Relaxed surfaces of Bi4Y2Mg2CuNi (R3m)

Miller indices refer to the conventional cell with roughly a = 4.3 Å, c = 43.5 Å. A slab's termination, or an adsorbate's site, needn't be the most stable one. Unless it was free, the lattice is the bulk crystal's, which may come from another functional.

A (01-18) slab (12 Bi, 3 Cu, 6 Mg, 3 Ni and 6 Y atoms), relaxed in RPBE with the first 12 atoms held:
30
Lattice="4.5071 0 0 0 18.2603 0 0 0 24.8906" pbc="T T F"
Cu 2.254 13.863 10.826
Ni 2.254 9.342 10.857
Mg 2.254 6.987 12.39
Bi 0 9.324 12.428
Mg 2.254 11.549 12.388
Bi 0 0.343 12.532
Y 2.254 2.634 12.538
Bi 0 4.897 12.524
Bi 0 13.97 12.484
Y 2.254 16.389 12.579
Cu 0 11.638 14.034
Ni 0 7.117 14.064
Ni 0 11.676 8.027
Bi 2.254 2.541 9.184
Bi 2.254 7.135 9.171
Bi 2.254 11.592 9.22
Mg 0 14.121 9.223
Bi 2.254 16.237 9.239
Mg 0 9.187 9.313
Y 0 0.299 9.481
Y 0 4.833 9.451
Mg 0 4.523 15.416
Mg 0 9.341 15.427
Y 0 0.448 15.596
Y 0 14.26 15.623
Bi 2.254 6.991 15.71
Bi 2.254 11.856 15.83
Bi 2.254 2.635 15.893
Bi 2.254 16.422 15.888
Cu 2.254 9.389 16.852

A (01-18) slab (12 Bi, 3 Cu, 6 Mg, 3 Ni and 6 Y atoms), relaxed in RPBE with the first 19 atoms held:
30
Lattice="4.5071 0 0 0 18.2603 0 0 0 24.8906" pbc="T T F"
Ni 0 11.676 6.777
Bi 2.254 2.541 7.934
Bi 2.254 7.135 7.921
Bi 2.254 11.592 7.97
Mg 0 14.121 7.973
Bi 2.254 16.237 7.989
Mg 0 9.187 8.063
Y 0 0.299 8.231
Y 0 4.833 8.201
Ni 2.254 9.342 9.607
Cu 2.254 13.863 9.576
Mg 2.254 6.987 11.14
Mg 2.254 11.549 11.138
Bi 0 9.324 11.178
Bi 0 13.97 11.234
Bi 0 0.343 11.282
Y 2.254 2.634 11.288
Bi 0 4.897 11.274
Y 2.254 16.389 11.329
Cu 0 11.679 12.818
Ni 0 7.042 12.891
Mg 0 4.501 14.171
Mg 0 9.329 14.162
Y 0 0.448 14.346
Y 0 14.272 14.381
Bi 2.254 6.974 14.499
Bi 2.254 2.625 14.648
Bi 2.254 11.868 14.597
Bi 2.254 16.427 14.638
Cu 2.254 9.395 15.596

A (01-18) slab (12 Bi, 3 Cu, 6 Mg, 3 Ni and 6 Y atoms), relaxed in RPBE with the first 19 atoms held:
30
Lattice="4.5071 0 0 0 18.2603 0 0 0 24.8906" pbc="T T F"
Cu 2.254 9.389 6.788
Bi 2.254 2.635 7.748
Bi 2.254 11.856 7.811
Bi 2.254 16.422 7.753
Bi 2.254 6.991 7.931
Y 0 0.448 8.044
Y 0 14.26 8.018
Mg 0 4.523 8.224
Mg 0 9.341 8.214
Ni 0 7.117 9.576
Cu 0 11.638 9.607
Bi 0 0.343 11.109
Y 2.254 2.634 11.103
Bi 0 4.897 11.117
Y 2.254 16.389 11.062
Bi 0 9.324 11.212
Bi 0 13.97 11.156
Mg 2.254 6.987 11.25
Mg 2.254 11.549 11.252
Ni 2.254 9.306 12.781
Cu 2.254 13.933 12.797
Y 0 0.312 14.158
Y 0 4.834 14.189
Mg 0 9.189 14.327
Bi 2.254 11.611 14.395
Mg 0 14.135 14.415
Bi 2.254 16.252 14.415
Bi 2.254 2.547 14.46
Bi 2.254 7.134 14.479
Ni 0 11.684 15.59

A (01-18) slab with H added as an adsorbate (24 Bi, 6 Cu, 1 H, 12 Mg, 6 Ni and 12 Y atoms), relaxed in RPBE with the first 38 atoms held:
61
Lattice="9.0142 0 0 0 18.2603 0 0 0 24.8906" pbc="T T F"
Cu 2.254 9.389 6.788
Cu 6.761 9.389 6.788
Bi 2.254 2.635 7.748
Bi 6.761 2.635 7.748
Bi 2.254 11.856 7.811
Bi 6.761 11.856 7.811
Bi 2.254 16.422 7.753
Bi 6.761 16.422 7.753
Bi 2.254 6.991 7.931
Bi 6.761 6.991 7.931
Y 0 0.448 8.044
Y 4.507 0.448 8.044
Y 0 14.26 8.018
Y 4.507 14.26 8.018
Mg 0 4.523 8.224
Mg 4.507 4.523 8.224
Mg 0 9.341 8.214
Mg 4.507 9.341 8.214
Ni 0 7.117 9.576
Ni 4.507 7.117 9.576
Cu 0 11.638 9.607
Cu 4.507 11.638 9.607
Bi 0 0.343 11.109
Bi 4.507 0.343 11.109
Y 2.254 2.634 11.103
Y 6.761 2.634 11.103
Bi 0 4.897 11.117
Bi 4.507 4.897 11.117
Y 2.254 16.389 11.062
Y 6.761 16.389 11.062
Bi 0 9.324 11.212
Bi 4.507 9.324 11.212
Bi 0 13.97 11.156
Bi 4.507 13.97 11.156
Mg 2.254 6.987 11.25
Mg 6.761 6.987 11.25
Mg 2.254 11.549 11.252
Mg 6.761 11.549 11.252
Ni 2.247 9.287 12.762
Ni 6.767 9.287 12.762
Cu 2.222 13.93 12.819
Cu 6.792 13.93 12.819
Y 0 0.301 14.159
Y 4.507 0.359 14.155
Y 0 4.834 14.183
Y 4.507 4.859 14.188
Mg 4.507 9.163 14.309
Mg 0 9.267 14.356
Bi 2.232 11.589 14.379
Bi 6.783 11.589 14.379
Mg 4.507 14.065 14.378
Bi 2.31 16.285 14.385
Bi 6.704 16.285 14.385
Bi 2.245 2.564 14.461
Bi 6.77 2.564 14.461
Bi 2.236 7.146 14.471
Bi 6.778 7.146 14.471
Mg 0 14.362 14.653
Ni 4.507 11.604 15.516
Ni 0 11.976 15.598
H 0 13.348 16.335

A (01-18) slab with H added as an adsorbate (24 Bi, 6 Cu, 1 H, 12 Mg, 6 Ni and 12 Y atoms), relaxed in RPBE with the first 38 atoms held:
61
Lattice="9.0142 0 0 0 18.2603 0 0 0 24.8906" pbc="T T F"
Ni 0 11.676 6.777
Ni 4.507 11.676 6.777
Bi 2.254 2.541 7.934
Bi 6.761 2.541 7.934
Bi 2.254 7.135 7.921
Bi 6.761 7.135 7.921
Bi 2.254 11.592 7.97
Bi 6.761 11.592 7.97
Mg 0 14.121 7.973
Mg 4.507 14.121 7.973
Bi 2.254 16.237 7.989
Bi 6.761 16.237 7.989
Mg 0 9.187 8.063
Mg 4.507 9.187 8.063
Y 0 0.299 8.231
Y 4.507 0.299 8.231
Y 0 4.833 8.201
Y 4.507 4.833 8.201
Ni 2.254 9.342 9.607
Ni 6.761 9.342 9.607
Cu 2.254 13.863 9.576
Cu 6.761 13.863 9.576
Mg 2.254 6.987 11.14
Mg 6.761 6.987 11.14
Mg 2.254 11.549 11.138
Mg 6.761 11.549 11.138
Bi 0 9.324 11.178
Bi 4.507 9.324 11.178
Bi 0 13.97 11.234
Bi 4.507 13.97 11.234
Bi 0 0.343 11.282
Bi 4.507 0.343 11.282
Y 2.254 2.634 11.288
Y 6.761 2.634 11.288
Bi 0 4.897 11.274
Bi 4.507 4.897 11.274
Y 2.254 16.389 11.329
Y 6.761 16.389 11.329
Ni 4.5 7.059 12.845
Cu 0.001 11.669 12.825
Cu 4.521 11.676 12.793
Ni 8.997 7.047 12.897
Mg 0.008 4.542 14.181
Mg 4.485 4.542 14.177
Y 4.514 0.449 14.348
Y 9.011 0.457 14.348
Mg 4.314 9.334 14.271
Mg 8.867 9.324 14.26
Bi 2.276 7.004 14.424
Y 0.014 14.253 14.384
Y 4.509 14.263 14.374
Bi 6.698 6.996 14.46
Bi 2.298 11.862 14.515
Bi 2.254 2.627 14.643
Bi 6.758 2.645 14.64
Bi 6.731 11.858 14.561
Bi 2.254 16.426 14.631
Bi 6.772 16.419 14.626
Cu 6.625 9.398 15.635
Cu 1.972 9.414 15.668
H 0.396 9.42 16.122

A (01-15) slab (12 Bi, 3 Cu, 6 Mg, 3 Ni and 6 Y atoms), relaxed in RPBE with the first 15 atoms held:
30
Lattice="4.5071 0 0 2.2536 16.3529 0 0 0 26.7427" pbc="T T F"
Bi 2.254 10.101 10.81
Mg 4.507 7.801 11.231
Bi 2.254 5.778 11.772
Cu 2.254 12.685 11.93
Y 4.507 3.563 12.23
Bi 2.254 1.314 12.673
Ni 2.254 8.258 12.847
Y 2.254 15.506 13.154
Bi 4.507 13.115 13.535
Mg 2.254 10.722 13.916
Bi 4.507 8.548 14.391
Mg 2.254 6.249 14.812
Bi 4.507 4.226 15.353
Cu 4.507 11.132 15.512
Y 2.254 2.01 15.811
Bi 4.507 7.192 7.91
Mg 2.254 8.939 8.097
Y 2.254 5.013 8.809
Bi 4.507 2.747 8.953
Ni 4.507 9.6 9.365
Y 2.254 0.595 9.7
Bi 2.254 14.618 9.909
Mg 4.507 12.366 10.223
Ni 4.507 6.704 16.39
Bi 2.254 16.189 16.426
Y 4.507 13.995 16.569
Bi 2.254 11.697 17.214
Mg 4.507 9.122 17.342
Bi 2.254 6.872 17.964
Cu 2.254 9.44 18.669

A (01-15) slab (12 Bi, 3 Cu, 6 Mg, 3 Ni and 6 Y atoms), relaxed in RPBE with the first 22 atoms held:
30
Lattice="4.5071 0 0 2.2536 16.3529 0 0 0 26.7427" pbc="T T F"
Bi 4.507 7.192 6.66
Mg 2.254 8.939 6.847
Y 2.254 5.013 7.559
Bi 4.507 2.747 7.703
Ni 4.507 9.6 8.115
Y 2.254 0.595 8.45
Bi 2.254 14.618 8.659
Mg 4.507 12.366 8.973
Bi 2.254 10.101 9.56
Mg 4.507 7.801 9.981
Bi 2.254 5.778 10.522
Cu 2.254 12.685 10.68
Y 4.507 3.563 10.98
Bi 2.254 1.314 11.423
Ni 2.254 8.258 11.597
Y 2.254 15.506 11.904
Bi 4.507 13.115 12.285
Mg 2.254 10.722 12.666
Bi 4.507 8.548 13.141
Mg 2.254 6.249 13.562
Bi 4.507 4.226 14.103
Cu 4.507 11.132 14.262
Y 2.254 1.986 14.414
Ni 4.507 6.7 15.139
Bi 2.254 16.187 15.135
Y 4.507 13.998 15.313
Bi 2.254 11.695 15.962
Mg 4.507 9.117 16.088
Bi 2.254 6.869 16.713
Cu 2.254 9.437 17.417

A (01-15) slab (12 Bi, 3 Cu, 6 Mg, 3 Ni and 6 Y atoms), relaxed in RPBE with the first 21 atoms held:
30
Lattice="4.5071 0 0 2.2536 16.3529 0 0 0 26.7427" pbc="T T F"
Cu 2.254 9.44 6.823
Bi 2.254 6.872 7.529
Mg 4.507 9.122 8.151
Bi 2.254 11.697 8.278
Y 4.507 13.995 8.923
Ni 4.507 6.704 9.103
Bi 2.254 16.189 9.067
Y 2.254 2.01 9.682
Cu 4.507 11.132 9.981
Bi 4.507 4.226 10.139
Mg 2.254 6.249 10.68
Bi 4.507 8.548 11.101
Mg 2.254 10.722 11.577
Bi 4.507 13.115 11.958
Y 2.254 15.506 12.339
Ni 2.254 8.258 12.646
Bi 2.254 1.314 12.82
Y 4.507 3.563 13.263
Cu 2.254 12.685 13.562
Bi 2.254 5.778 13.721
Mg 4.507 7.801 14.262
Bi 2.254 10.197 14.645
Mg 4.507 12.43 15.285
Bi 2.254 14.639 15.587
Y 2.254 0.611 15.801
Ni 4.507 9.654 16.084
Bi 4.507 2.766 16.547
Y 2.254 5.036 16.683
Mg 2.254 8.975 17.331
Bi 4.507 7.237 17.55

A (01-15) slab with H added as an adsorbate (24 Bi, 6 Cu, 1 H, 12 Mg, 6 Ni and 12 Y atoms), relaxed in RPBE with the first 42 atoms held:
61
Lattice="9.0142 0 0 2.2536 16.3529 0 0 0 26.7427" pbc="T T F"
Cu 2.254 9.44 6.823
Cu 6.761 9.44 6.823
Bi 2.254 6.872 7.529
Bi 6.761 6.872 7.529
Mg 4.507 9.122 8.151
Mg 9.014 9.122 8.151
Bi 2.254 11.697 8.278
Bi 6.761 11.697 8.278
Y 4.507 13.995 8.923
Y 9.014 13.995 8.923
Ni 4.507 6.704 9.103
Ni 9.014 6.704 9.103
Bi 2.254 16.189 9.067
Bi 6.761 16.189 9.067
Y 2.254 2.01 9.682
Y 6.761 2.01 9.682
Cu 4.507 11.132 9.981
Cu 9.014 11.132 9.981
Bi 4.507 4.226 10.139
Bi 9.014 4.226 10.139
Mg 2.254 6.249 10.68
Mg 6.761 6.249 10.68
Bi 4.507 8.548 11.101
Bi 9.014 8.548 11.101
Mg 2.254 10.722 11.577
Mg 6.761 10.722 11.577
Bi 4.507 13.115 11.958
Bi 9.014 13.115 11.958
Y 2.254 15.506 12.339
Y 6.761 15.506 12.339
Ni 2.254 8.258 12.646
Ni 6.761 8.258 12.646
Bi 2.254 1.314 12.82
Bi 6.761 1.314 12.82
Y 4.507 3.563 13.263
Y 9.014 3.563 13.263
Cu 2.254 12.685 13.562
Cu 6.761 12.685 13.562
Bi 2.254 5.778 13.721
Bi 6.761 5.778 13.721
Mg 4.507 7.801 14.262
Mg 9.014 7.801 14.262
Bi 2.243 10.159 14.607
Bi 6.778 10.159 14.607
Mg 9.017 12.391 15.267
Mg 4.506 12.452 15.393
Bi 2.245 14.641 15.579
Bi 6.774 14.638 15.578
Y 2.26 0.613 15.795
Y 6.758 0.62 15.794
Ni 9.017 9.644 16.082
Ni 4.511 9.81 16.233
Bi 9.019 2.764 16.545
Bi 4.508 2.774 16.555
Y 2.243 5.042 16.682
Y 6.777 5.038 16.681
H 4.519 11.197 16.948
Bi 4.513 7.252 17.431
Mg 2.27 9.079 17.371
Mg 6.752 9.088 17.376
Bi 9.017 7.286 17.544

A (01-15) slab with H added as an adsorbate (24 Bi, 6 Cu, 1 H, 12 Mg, 6 Ni and 12 Y atoms), relaxed in RPBE with the first 44 atoms held:
61
Lattice="9.0142 0 0 2.2536 16.3529 0 0 0 26.7427" pbc="T T F"
Bi 4.507 7.192 6.66
Bi 9.014 7.192 6.66
Mg 2.254 8.939 6.847
Mg 6.761 8.939 6.847
Y 2.254 5.013 7.559
Y 6.761 5.013 7.559
Bi 4.507 2.747 7.703
Bi 9.014 2.747 7.703
Ni 4.507 9.6 8.115
Ni 9.014 9.6 8.115
Y 2.254 0.595 8.45
Y 6.761 0.595 8.45
Bi 2.254 14.618 8.659
Bi 6.761 14.618 8.659
Mg 4.507 12.366 8.973
Mg 9.014 12.366 8.973
Bi 2.254 10.101 9.56
Bi 6.761 10.101 9.56
Mg 4.507 7.801 9.981
Mg 9.014 7.801 9.981
Bi 2.254 5.778 10.522
Bi 6.761 5.778 10.522
Cu 2.254 12.685 10.68
Cu 6.761 12.685 10.68
Y 4.507 3.563 10.98
Y 9.014 3.563 10.98
Bi 2.254 1.314 11.423
Bi 6.761 1.314 11.423
Ni 2.254 8.258 11.597
Ni 6.761 8.258 11.597
Y 2.254 15.506 11.904
Y 6.761 15.506 11.904
Bi 4.507 13.115 12.285
Bi 9.014 13.115 12.285
Mg 2.254 10.722 12.666
Mg 6.761 10.722 12.666
Bi 4.507 8.548 13.141
Bi 9.014 8.548 13.141
Mg 2.254 6.249 13.562
Mg 6.761 6.249 13.562
Bi 4.507 4.226 14.103
Bi 9.014 4.226 14.103
Cu 4.507 11.132 14.262
Cu 9.014 11.132 14.262
Y 2.251 1.988 14.416
Y 6.769 1.987 14.416
Ni 8.991 6.706 15.114
Bi 2.264 16.181 15.134
Bi 6.76 16.192 15.139
Ni 4.477 6.713 15.153
Y 4.52 13.987 15.319
Y 9.014 13.998 15.306
Bi 2.229 11.7 15.933
Bi 6.795 11.679 15.895
Mg 4.353 9.146 16.187
Mg 8.803 9.148 16.186
Bi 6.756 6.897 16.618
Bi 2.171 6.909 16.668
Cu 2.097 9.477 17.444
Cu 6.474 9.478 17.513
H 4.918 9.59 18.003
